Relaxed structures from a DFT study of an O vacancy holding one H in amorphous In-Ga-Zn oxide (In:Ga:Zn = 3:1:1)

They can include metastable forms and reference structures, such as a clean host or a free molecule. Learned potentials proposed many of the starting structures, and made any amorphous part.

A periodic cell (Ga14HIn42O97Zn14, charge +1), relaxed in r2SCAN:
168
Lattice="13.0419 0 0 0 13.0419 0 0 0 13.0419" pbc="T T T"
O 3.024 4.21 0.144
O 1.668 6.916 0.232
In 7.967 12.494 0.213
In 6.89 9.594 0.385
O 10.021 12.158 0.37
O 11.351 1.479 0.808
In 5.016 4.447 0.778
O 4.997 6.554 0.817
O 9.151 9.462 0.801
In 3.333 8.132 0.904
O 7.491 4.48 0.957
O 11.307 4.592 1.047
In 12.904 6.104 1.003
O 5.671 2.465 1.121
O 1.383 2.284 1.25
O 6.404 11.475 1.245
In 1.429 11.011 1.267
Ga 9.455 4.85 1.359
In 12.495 2.959 1.732
O 3.899 0.512 1.798
O 8.085 0.944 1.829
In 6.929 6.72 1.869
In 10.475 10.63 1.867
Ga 7.442 2.767 1.957
Zn 2.322 3.931 2.044
O 9.123 6.55 2.095
O 3.291 10.185 2.059
O 6.6 8.723 2.348
O 12.682 10.355 2.443
Zn 2.093 1.002 2.497
O 9.269 3.335 2.471
O 0.605 4.651 2.501
In 4.733 11.729 2.452
In 10.079 1.218 2.556
O 4.064 4.207 2.733
O 12.785 7.203 2.842
O 3.145 7.383 2.826
O 1.425 12.352 2.838
In 4.703 2.055 3.242
O 10.81 12.337 3.18
O 11.657 2.329 3.577
Zn 9.669 7.526 3.6
O 10.355 9.296 3.551
O 6.638 2.7 3.651
O 6.274 5.899 3.67
Zn 7.41 0.259 3.763
O 5.517 0.124 3.861
Ga 0.082 5.753 3.914
In 12.375 8.943 3.933
In 3.462 9.14 3.871
In 12.771 12.101 3.87
O 2.804 1.929 4.026
In 4.156 5.934 4.012
O 8.141 11.415 4
In 6.992 9.746 4.054
O 5.009 10.511 4.242
Zn 10.37 3.753 4.392
O 9.086 0.906 4.597
O 11.518 5.326 4.684
In 6.667 4.276 5.017
O 1.543 5.768 5.085
O 1.891 9.681 5.145
In 9.79 11.934 5.157
O 8.702 4.04 5.349
Zn 12.38 1.964 5.396
O 3.781 7.593 5.381
O 9.509 7.405 5.536
Zn 4.974 12.095 5.477
O 0.342 0.237 5.584
O 4.674 4.567 5.561
O 11.748 11.182 5.584
O 12.766 7.932 5.66
O 6.804 8.724 5.82
O 3.135 12.448 5.947
In 2.324 1.31 6.001
O 0.911 2.857 5.985
In 1.774 7.714 6.08
Zn 8.676 5.783 6.217
O 10.913 2.698 6.36
Ga 1.181 4.559 6.444
In 11.342 6.64 6.399
In 8.986 1.885 6.489
Zn 5.038 8.542 6.476
H 8.836 10.426 6.533
Ga 2.559 10.824 6.505
Zn 8.554 8.778 6.643
O 6.356 12.737 6.611
O 4.156 2.066 6.813
O 6.995 2.484 6.946
Ga 12.813 12.029 6.891
O 6.995 5.554 7.1
Ga 4.173 3.91 7.179
O 4.164 10.208 7.173
O 9.353 12.841 7.18
Zn 7.744 11.639 7.336
Ga 5.697 1.215 7.388
O 12.765 5.242 7.401
O 1.049 10.87 7.547
O 10.029 5.466 7.6
O 2.49 4.427 7.701
O 1.703 7.402 8.087
In 11.215 3.738 8.198
O 4.655 7.744 8.264
O 12.157 12.94 8.313
O 8.357 8.056 8.42
In 7.354 3.942 8.472
O 11.406 7.787 8.491
O 1.86 1.234 8.588
O 9.275 2.792 8.635
O 5.21 4.161 8.676
In 6.541 6.936 8.655
O 6.901 10.866 8.9
Zn 1.62 3.165 8.955
In 12.999 6.509 9.059
In 4.924 9.891 9.142
O 5.318 0.871 9.166
In 10.278 12.56 9.183
O 12.729 2.764 9.253
O 9.969 10.519 9.32
In 9.697 6.583 9.383
Ga 3.029 7.583 9.379
Zn 1.28 10.313 9.421
Ga 0.046 0.939 9.619
In 3.339 0.238 9.719
Ga 11.147 9.195 9.724
O 7.841 5.628 9.863
O 2.959 9.371 9.947
O 11.353 5.297 9.969
O 8.524 0.269 10.069
In 8.153 9.562 10.116
O 1.579 12.081 10.143
O 6.296 8.428 10.244
Ga 8.745 2.056 10.309
In 6.539 12.461 10.337
O 7.081 2.944 10.396
O 12.786 9.555 10.398
O 4.543 11.581 10.429
In 4.797 3.327 10.516
O 2.606 3.845 10.501
O 1.146 6.969 10.6
O 11.431 0.334 10.791
O 3.807 6.643 10.765
O 9.83 8.252 10.803
O 0.804 1.211 11.382
O 3.774 1.656 11.43
O 9.541 3.087 11.602
In 2.247 5.576 11.724
O 7.525 10.841 11.727
In 11.259 4.319 11.829
In 7.805 4.519 11.762
O 5.682 4.814 11.795
In 5.537 7.176 11.829
Zn 3.535 10.436 11.826
Ga 1.286 12.537 11.885
In 0.444 8.389 12.006
O 6.571 0.49 12.126
In 1.831 2.738 12.216
O 0.282 4.4 12.368
O 9.525 5.582 12.515
Ga 11.456 0.066 12.635
O 4.779 9.09 12.688
O 2.841 12.121 12.791
O 7.408 7.531 12.865
O 11.821 7.538 12.937
In 9.664 7.686 12.91
O 1.894 9.561 12.854
In 4.77 0.784 13.029
O 12.962 12 12.987

A periodic cell (Ga14HIn42O97Zn14, charge +1), relaxed in HSE06:
168
Lattice="13.0419 0 0 0 13.0419 0 0 0 13.0419" pbc="T T T"
O 3.027 4.193 0.127
O 1.68 6.884 0.234
In 7.973 12.483 0.23
In 6.931 9.584 0.394
O 10.004 12.15 0.396
O 11.336 1.458 0.836
In 4.998 4.476 0.781
O 5.017 6.561 0.821
O 9.197 9.448 0.783
O 7.527 4.457 0.936
In 3.314 8.137 0.908
O 11.307 4.572 1.026
In 12.914 6.071 0.985
O 5.678 2.509 1.127
O 1.357 2.289 1.223
In 1.407 11.005 1.266
O 6.453 11.443 1.273
Ga 9.46 4.847 1.352
O 3.939 0.501 1.731
In 12.475 2.941 1.737
O 8.091 0.959 1.833
In 6.942 6.728 1.863
In 10.478 10.624 1.879
Ga 7.469 2.782 1.965
Zn 2.316 3.909 2.04
O 9.109 6.527 2.106
O 3.273 10.206 2.078
Zn 2.116 0.967 2.398
O 6.687 8.723 2.36
In 4.744 11.719 2.404
O 9.284 3.345 2.491
O 0.591 4.624 2.494
O 12.676 10.347 2.466
In 10.078 1.208 2.578
O 4.056 4.231 2.725
O 12.81 7.166 2.817
O 3.189 7.408 2.827
O 1.356 12.375 2.804
In 4.724 2.053 3.195
O 10.797 12.326 3.195
O 10.363 9.263 3.529
O 11.65 2.324 3.581
O 6.631 2.717 3.638
Zn 9.637 7.512 3.612
O 6.279 5.897 3.654
O 5.515 0.124 3.806
Zn 7.416 0.243 3.761
O 2.823 1.923 3.927
Ga 0.08 5.726 3.904
In 12.364 8.884 3.881
In 3.459 9.156 3.879
In 12.751 12.089 3.888
In 4.179 5.947 4.006
O 8.145 11.413 4.044
In 6.987 9.761 4.064
O 5.013 10.513 4.208
Zn 10.349 3.756 4.39
O 9.083 0.913 4.615
O 11.516 5.327 4.68
In 6.668 4.285 4.994
O 1.522 5.768 5.089
O 1.92 9.67 5.177
In 9.783 11.959 5.189
Zn 12.38 1.983 5.405
O 8.678 4.043 5.365
O 3.777 7.59 5.375
Zn 4.972 12.11 5.428
O 9.506 7.392 5.547
O 0.35 0.249 5.58
O 4.693 4.574 5.559
O 12.767 7.932 5.631
O 11.732 11.242 5.616
O 6.796 8.743 5.819
In 2.343 1.307 5.871
O 0.946 2.858 5.937
O 3.13 12.443 5.902
In 1.772 7.707 6.076
Zn 8.672 5.774 6.254
O 10.904 2.702 6.374
Ga 1.178 4.554 6.443
In 11.35 6.644 6.385
In 8.979 1.89 6.508
Zn 5.025 8.547 6.484
H 8.838 10.442 6.542
Ga 2.569 10.835 6.518
Zn 8.548 8.776 6.643
O 6.34 12.739 6.581
O 4.137 2.044 6.777
Ga 12.823 12.067 6.909
O 6.992 2.46 6.978
O 6.992 5.56 7.141
Ga 4.168 3.884 7.155
O 4.159 10.214 7.204
O 9.341 12.857 7.199
Zn 7.721 11.658 7.344
Ga 5.678 1.199 7.385
O 12.771 5.249 7.4
O 10.055 5.488 7.601
O 1.059 10.904 7.551
O 2.492 4.404 7.684
O 1.722 7.387 8.08
In 11.2 3.753 8.199
O 4.686 7.749 8.277
O 12.155 12.951 8.342
O 8.366 8.068 8.433
In 7.323 3.936 8.482
O 11.416 7.795 8.491
O 9.262 2.822 8.634
O 1.838 1.228 8.693
O 5.185 4.101 8.666
In 6.566 6.957 8.676
Zn 1.625 3.159 8.949
O 6.9 10.871 8.919
In 13 6.52 9.049
O 5.3 0.8 9.143
O 12.713 2.79 9.244
In 4.924 9.903 9.164
In 10.274 12.565 9.199
In 9.701 6.59 9.379
Ga 3.054 7.578 9.367
Zn 1.285 10.302 9.42
O 9.978 10.53 9.351
Ga 0.032 0.979 9.632
Ga 11.15 9.197 9.727
In 3.339 0.229 9.76
O 7.849 5.633 9.865
O 2.972 9.355 9.947
O 11.35 5.318 9.966
O 8.517 0.29 10.057
In 8.159 9.573 10.125
O 1.635 12.034 10.182
Ga 8.737 2.075 10.301
O 6.303 8.436 10.258
In 6.542 12.458 10.345
O 7.072 2.959 10.405
O 12.791 9.531 10.399
In 4.76 3.393 10.534
O 2.591 3.856 10.51
O 4.559 11.571 10.469
O 1.137 6.953 10.597
O 11.407 0.346 10.808
O 3.815 6.637 10.765
O 9.832 8.252 10.796
O 0.79 1.198 11.398
O 3.795 1.68 11.428
O 9.545 3.111 11.581
In 2.248 5.579 11.72
O 7.54 10.833 11.741
In 11.251 4.344 11.815
In 7.809 4.527 11.756
O 5.686 4.825 11.808
In 5.528 7.206 11.843
Zn 3.515 10.445 11.852
Ga 1.24 12.514 11.886
In 0.443 8.364 12.001
O 6.6 0.473 12.136
In 1.797 2.748 12.204
O 0.27 4.405 12.349
O 9.528 5.596 12.513
Ga 11.431 0.057 12.647
O 4.768 9.088 12.719
O 2.755 12.075 12.828
O 7.409 7.54 12.867
O 11.836 7.508 12.93
In 9.684 7.684 12.892
O 1.865 9.514 12.896
In 4.836 0.893 13.014
O 12.914 11.971 12.977

A periodic cell (Ga14In42O98Zn14), relaxed in r2SCAN:
168
Lattice="13.0419 0 0 0 13.0419 0 0 0 13.0419" pbc="T T T"
In 4.795 0.663 0.017
In 7.952 12.567 0.117
O 3.045 4.232 0.156
O 1.678 6.919 0.239
In 6.857 9.655 0.379
O 9.972 12.192 0.398
O 9.065 9.478 0.732
O 11.371 1.462 0.809
In 5.049 4.441 0.786
O 5.006 6.559 0.827
O 7.531 4.442 0.926
In 3.341 8.139 0.92
O 11.308 4.568 1.03
In 12.91 6.076 0.977
O 6.211 11.63 1.004
O 5.676 2.447 1.135
O 1.409 2.292 1.249
Ga 9.454 4.848 1.347
In 1.467 11.003 1.328
In 12.512 2.94 1.723
O 3.918 0.502 1.845
O 8.12 0.985 1.77
Ga 7.459 2.782 1.949
In 6.917 6.832 1.895
Zn 2.344 3.943 2.04
In 10.012 10.736 2.048
O 9.116 6.556 2.067
O 3.34 10.176 2.102
O 6.629 8.844 2.387
Zn 2.124 1.044 2.523
O 9.296 3.347 2.497
O 0.616 4.625 2.492
In 4.767 11.714 2.488
In 10.113 1.205 2.553
O 12.889 10.316 2.571
O 4.079 4.206 2.738
O 12.718 7.125 2.821
O 3.174 7.399 2.845
O 1.458 12.407 2.844
In 4.747 2.045 3.231
O 10.89 12.352 3.203
O 8.319 11.377 3.342
O 10.358 9.248 3.522
Zn 7.475 0.191 3.584
O 11.674 2.325 3.577
O 6.665 2.717 3.646
O 6.285 5.864 3.622
Zn 9.688 7.469 3.598
O 5.606 0.108 3.86
Ga 0.082 5.708 3.909
In 12.372 8.886 3.881
In 3.564 9.136 3.914
In 12.834 12.025 3.898
In 4.177 5.929 4.011
O 2.863 1.941 4.059
In 7.15 9.82 4.179
O 5.111 10.528 4.287
Zn 10.369 3.737 4.374
O 9.055 0.829 4.587
O 11.542 5.276 4.715
In 6.679 4.278 5.019
O 1.54 5.756 5.081
In 9.786 11.884 5.126
O 1.981 9.683 5.178
Zn 12.388 1.937 5.394
O 8.711 4.008 5.359
O 3.779 7.551 5.399
O 9.553 7.344 5.513
Zn 5.004 12.127 5.488
O 0.378 0.232 5.6
O 4.696 4.59 5.584
O 12.779 7.923 5.636
O 11.767 11.188 5.619
O 6.756 8.41 5.673
O 8.443 10.505 5.943
In 2.333 1.313 6.008
O 0.909 2.854 6.001
O 3.169 12.458 5.982
In 1.781 7.718 6.074
Zn 8.701 5.752 6.218
O 10.913 2.663 6.358
Ga 1.185 4.558 6.448
In 11.369 6.63 6.403
In 8.977 1.855 6.476
Zn 5.064 8.495 6.481
Ga 2.606 10.825 6.534
Zn 8.477 8.673 6.584
O 6.274 12.798 6.708
O 4.119 2.12 6.857
Ga 12.833 12.033 6.907
O 6.996 2.506 6.952
O 7.021 5.554 7.107
Ga 4.176 3.964 7.209
O 4.213 10.182 7.177
O 9.358 12.873 7.216
Zn 7.718 11.7 7.32
Ga 5.66 1.292 7.431
O 12.777 5.24 7.418
O 10.046 5.46 7.61
O 1.088 10.887 7.567
O 2.482 4.457 7.722
O 1.705 7.425 8.091
In 11.226 3.723 8.187
O 4.658 7.726 8.279
O 12.184 12.94 8.337
O 8.364 8.069 8.405
In 7.38 3.954 8.472
O 11.423 7.792 8.491
O 1.853 1.237 8.631
O 9.292 2.795 8.637
O 5.228 4.178 8.7
In 6.551 6.937 8.659
O 6.907 10.889 8.897
Zn 1.628 3.17 8.975
In 13.014 6.517 9.071
In 4.946 9.895 9.147
O 5.292 0.994 9.231
In 10.287 12.571 9.172
O 12.727 2.767 9.282
O 9.985 10.524 9.295
In 9.711 6.595 9.381
Ga 3.032 7.593 9.389
Zn 1.29 10.321 9.436
Ga 0.047 0.938 9.659
Ga 11.159 9.204 9.721
In 3.327 0.254 9.766
O 7.858 5.646 9.868
O 11.37 5.314 9.971
O 2.978 9.385 9.958
O 8.551 0.275 10.108
In 8.163 9.588 10.1
O 6.311 8.44 10.243
O 1.591 12.072 10.19
Ga 8.776 2.064 10.312
In 6.542 12.498 10.303
O 7.119 2.96 10.385
O 12.797 9.549 10.405
O 4.555 11.607 10.412
In 4.856 3.243 10.518
O 2.644 3.828 10.511
O 1.171 6.981 10.607
O 11.447 0.299 10.818
O 3.818 6.662 10.779
O 9.831 8.269 10.795
O 0.817 1.212 11.414
O 3.779 1.632 11.498
O 9.569 3.095 11.603
In 2.272 5.572 11.725
O 7.515 10.881 11.694
In 11.278 4.329 11.82
In 7.819 4.527 11.76
O 5.691 4.793 11.796
In 5.549 7.174 11.835
Zn 3.546 10.441 11.83
Ga 1.303 12.54 11.931
In 0.457 8.399 12.029
O 6.578 0.598 12.05
In 1.886 2.729 12.228
O 0.305 4.412 12.365
O 9.538 5.6 12.501
Ga 11.464 0.017 12.668
O 4.784 9.091 12.687
O 2.884 12.123 12.805
O 7.392 7.545 12.874
O 11.824 7.514 12.908
In 9.662 7.702 12.908
O 1.914 9.57 12.878
O 12.988 11.986 13.023

A periodic cell (Ga14HIn42O97Zn14, net moment 1 μB), relaxed in r2SCAN:
168
Lattice="13.0419 0 0 0 13.0419 0 0 0 13.0419" pbc="T T T"
In 4.923 0.837 0.015
O 3.008 4.111 0.158
O 1.693 6.851 0.239
In 7.94 12.514 0.291
In 6.854 9.626 0.351
O 9.934 12.218 0.598
In 5.002 4.441 0.745
O 4.987 6.548 0.767
O 9.115 9.51 0.759
O 11.271 1.531 0.859
In 3.338 8.132 0.876
O 7.456 4.519 0.961
In 12.937 6.114 1.05
O 11.319 4.656 1.085
O 6.266 11.541 1.133
O 1.313 2.238 1.202
O 5.692 2.478 1.16
In 1.355 11 1.173
Ga 9.442 4.878 1.347
O 3.904 0.494 1.722
In 12.465 2.982 1.733
In 6.92 6.744 1.836
O 8.046 0.976 1.884
In 10.46 10.632 1.897
Ga 7.455 2.812 1.999
O 3.281 10.177 2.008
Zn 2.337 3.829 2.069
O 9.108 6.575 2.08
O 6.55 8.758 2.314
O 12.639 10.368 2.296
Zn 2.084 0.942 2.397
O 9.251 3.375 2.455
O 0.639 4.643 2.523
In 4.677 11.732 2.462
In 10.063 1.207 2.631
O 4.084 4.239 2.72
O 3.176 7.383 2.801
O 1.472 12.281 2.775
O 12.916 7.257 2.906
In 4.71 2.064 3.238
O 10.869 12.344 3.29
O 10.339 9.203 3.461
O 11.61 2.432 3.575
Zn 9.678 7.44 3.637
O 6.623 2.735 3.681
O 6.312 5.955 3.669
Zn 7.386 0.25 3.787
In 3.458 9.154 3.825
O 5.482 0.124 3.873
O 2.772 1.97 3.886
Ga 0.124 5.747 3.916
In 12.369 9.016 3.875
O 8.161 11.405 3.881
In 12.874 12.146 3.944
In 4.2 5.975 3.983
In 6.998 9.75 4.034
O 5.006 10.518 4.243
Zn 10.396 3.816 4.405
O 9.056 0.891 4.599
O 11.516 5.458 4.656
In 6.691 4.318 5.027
O 1.498 5.913 5.148
O 1.877 9.707 5.069
In 9.811 11.822 5.137
O 8.723 4.097 5.326
O 11.888 10.806 5.299
O 0.375 0.405 5.403
Zn 12.393 1.993 5.393
O 3.806 7.651 5.364
Zn 4.96 12.075 5.523
O 4.705 4.658 5.558
O 9.528 7.397 5.556
O 6.85 8.778 5.83
In 2.268 1.331 5.876
O 0.951 2.985 5.9
O 12.701 8.255 5.892
O 3.101 12.461 5.956
In 1.824 7.807 6.13
O 10.926 2.782 6.317
Zn 8.687 5.801 6.258
H 9.257 10.295 6.309
In 11.356 6.683 6.417
In 9.044 1.878 6.476
Ga 1.209 4.639 6.475
Zn 5.068 8.604 6.458
Ga 2.505 10.848 6.483
Zn 8.608 8.843 6.642
O 4.154 2.128 6.665
O 6.282 12.812 6.664
O 7.054 2.491 6.945
Ga 12.427 10.007 6.883
Ga 4.212 3.946 7.149
O 7.02 5.512 7.133
O 9.458 12.794 7.061
O 4.141 10.243 7.155
Ga 5.653 1.322 7.388
O 12.767 5.32 7.384
O 1.084 10.339 7.538
O 10.047 5.492 7.628
O 2.562 4.547 7.69
Zn 7.737 12.107 7.664
O 1.734 7.363 8.11
In 11.231 3.766 8.187
O 4.681 7.752 8.238
O 8.38 8.064 8.402
O 2.029 1.313 8.512
In 7.444 3.881 8.521
O 11.433 7.815 8.509
In 6.568 6.929 8.636
O 9.385 2.739 8.667
O 5.262 4.067 8.653
O 12.225 12.84 8.652
Zn 1.758 3.27 8.923
O 6.879 10.844 8.868
O 12.877 2.858 9.05
In 13.009 6.511 9.089
In 4.931 9.9 9.123
O 5.26 1.007 9.191
In 10.306 12.59 9.153
Ga 0.291 1.042 9.264
In 9.703 6.596 9.414
Ga 3.076 7.554 9.378
O 9.944 10.556 9.391
O 8.263 0.273 9.468
Zn 1.309 10.245 9.459
Ga 11.152 9.245 9.737
In 3.373 0.219 9.753
O 7.85 5.623 9.871
O 11.375 5.32 9.985
O 3.016 9.337 9.979
O 1.676 12.036 10.044
In 8.148 9.574 10.102
O 6.312 8.419 10.226
Ga 8.934 1.878 10.375
O 7.196 2.85 10.4
O 12.801 9.521 10.439
In 6.546 12.453 10.367
In 4.898 3.159 10.475
O 2.682 3.774 10.528
O 4.579 11.59 10.458
O 1.177 6.908 10.625
O 3.834 6.596 10.755
O 9.843 8.265 10.81
O 10.343 0.592 11.054
O 0.664 1.215 11.176
O 3.772 1.569 11.493
O 9.552 3.176 11.602
In 2.289 5.503 11.74
O 7.525 10.885 11.71
Ga 1.068 12.52 11.713
In 7.818 4.465 11.752
O 5.686 4.712 11.768
In 5.548 7.174 11.802
Zn 3.466 10.447 11.819
In 11.256 4.371 11.862
In 0.434 8.314 12.014
O 6.705 0.581 12.09
In 1.788 2.646 12.176
O 0.281 4.345 12.364
O 9.512 5.621 12.531
O 4.768 9.1 12.648
Ga 11.196 0.163 12.653
O 2.548 12.071 12.729
O 12.676 12.053 12.737
O 7.39 7.561 12.85
O 1.877 9.484 12.848
In 9.652 7.716 12.93
O 11.82 7.511 12.978

A periodic cell (Ga14HIn42O97Zn14, net moment 1 μB), relaxed in HSE06:
168
Lattice="13.0419 0 0 0 13.0419 0 0 0 13.0419" pbc="T T T"
O 3.008 4.118 0.137
O 1.695 6.84 0.245
In 7.928 12.509 0.315
In 6.905 9.607 0.371
O 9.911 12.203 0.607
In 4.987 4.462 0.744
O 9.163 9.486 0.74
O 5.003 6.55 0.765
O 11.258 1.511 0.889
O 7.478 4.497 0.943
In 3.324 8.138 0.881
In 12.933 6.112 1.048
O 11.321 4.646 1.068
O 1.296 2.265 1.183
O 5.678 2.509 1.168
In 1.339 10.99 1.173
O 6.356 11.472 1.218
Ga 9.445 4.875 1.343
O 3.926 0.468 1.674
In 12.446 2.975 1.737
In 6.934 6.739 1.828
O 8.05 0.99 1.886
In 10.476 10.623 1.886
Ga 7.467 2.821 2.002
Zn 2.321 3.852 2.041
O 3.262 10.201 2.029
O 9.098 6.553 2.093
Zn 2.104 0.94 2.335
O 6.626 8.739 2.33
O 12.627 10.346 2.284
In 4.7 11.723 2.427
O 9.256 3.384 2.467
O 0.618 4.65 2.514
In 10.057 1.207 2.654
O 4.061 4.257 2.711
O 1.381 12.325 2.713
O 3.217 7.407 2.799
O 12.899 7.254 2.905
In 4.72 2.065 3.213
O 10.848 12.334 3.3
O 10.333 9.206 3.453
O 11.604 2.433 3.575
O 6.31 5.942 3.644
Zn 9.66 7.451 3.637
O 6.611 2.75 3.667
O 5.479 0.128 3.833
Zn 7.391 0.238 3.793
O 2.796 1.938 3.846
In 3.459 9.164 3.832
Ga 0.115 5.749 3.913
In 12.348 9.012 3.867
O 8.145 11.407 3.948
In 12.849 12.162 3.939
In 4.218 5.979 3.974
In 6.987 9.761 4.039
O 5.004 10.522 4.22
Zn 10.382 3.817 4.412
O 9.059 0.895 4.613
O 11.527 5.446 4.672
In 6.7 4.328 5
O 1.483 5.912 5.147
O 1.907 9.687 5.097
In 9.807 11.818 5.153
O 8.706 4.107 5.332
O 11.908 10.798 5.28
O 0.376 0.419 5.377
Zn 12.398 2.016 5.394
O 3.809 7.64 5.356
Zn 4.952 12.102 5.486
O 4.732 4.663 5.552
O 9.534 7.38 5.561
In 2.276 1.319 5.816
O 6.848 8.792 5.825
O 0.978 2.982 5.879
O 12.708 8.247 5.874
O 3.094 12.451 5.952
In 1.832 7.79 6.127
O 10.915 2.779 6.329
Zn 8.69 5.79 6.291
H 9.298 10.293 6.324
In 11.366 6.681 6.411
In 9.048 1.861 6.495
Ga 1.208 4.634 6.469
Zn 5.066 8.592 6.464
Ga 2.52 10.839 6.499
O 4.154 2.108 6.644
Zn 8.608 8.831 6.635
O 6.277 12.811 6.644
Ga 12.44 10 6.867
O 7.071 2.461 6.977
Ga 4.215 3.921 7.122
O 9.455 12.789 7.07
O 7.025 5.509 7.175
O 4.141 10.227 7.178
Ga 5.649 1.309 7.393
O 12.78 5.327 7.386
O 1.084 10.356 7.538
O 10.075 5.5 7.631
O 2.573 4.527 7.663
Zn 7.718 12.115 7.668
O 1.757 7.354 8.106
In 11.228 3.767 8.189
O 4.712 7.75 8.254
O 8.387 8.066 8.413
In 7.429 3.866 8.531
O 11.443 7.815 8.513
O 2.032 1.313 8.554
O 5.25 4.01 8.639
O 9.387 2.749 8.673
In 6.594 6.937 8.659
O 12.202 12.866 8.693
Zn 1.77 3.265 8.912
O 6.877 10.845 8.888
O 12.877 2.867 9.031
In 13.013 6.518 9.081
In 4.936 9.908 9.133
O 5.257 0.952 9.179
In 10.293 12.586 9.177
Ga 0.289 1.058 9.274
In 9.71 6.597 9.407
Ga 3.1 7.561 9.368
O 9.945 10.558 9.421
O 8.257 0.269 9.481
Zn 1.306 10.254 9.46
Ga 11.153 9.242 9.737
In 3.372 0.218 9.767
O 7.864 5.618 9.875
O 11.377 5.334 9.982
O 3.024 9.336 9.976
In 8.15 9.581 10.113
O 1.682 12.039 10.058
O 6.32 8.422 10.238
Ga 8.937 1.89 10.375
O 7.196 2.852 10.411
O 12.799 9.511 10.444
In 6.542 12.447 10.376
In 4.866 3.209 10.482
O 2.665 3.804 10.527
O 4.578 11.585 10.469
O 1.166 6.908 10.622
O 3.837 6.611 10.766
O 9.843 8.258 10.801
O 10.313 0.6 11.07
O 0.665 1.226 11.182
O 3.772 1.604 11.471
O 9.56 3.199 11.59
In 7.82 4.465 11.747
In 2.286 5.523 11.735
O 7.524 10.871 11.724
Ga 1.038 12.523 11.71
O 5.686 4.702 11.776
In 5.537 7.217 11.819
Zn 3.456 10.45 11.825
In 11.25 4.397 11.853
In 0.435 8.305 12.008
O 6.678 0.537 12.118
In 1.748 2.685 12.159
O 0.269 4.362 12.341
O 9.513 5.63 12.535
Ga 11.165 0.16 12.666
O 4.761 9.104 12.682
O 2.498 12.048 12.729
O 12.637 12.056 12.71
O 7.391 7.563 12.852
In 9.669 7.708 12.907
O 1.86 9.461 12.873
In 4.915 0.925 13.034
O 11.832 7.495 12.966
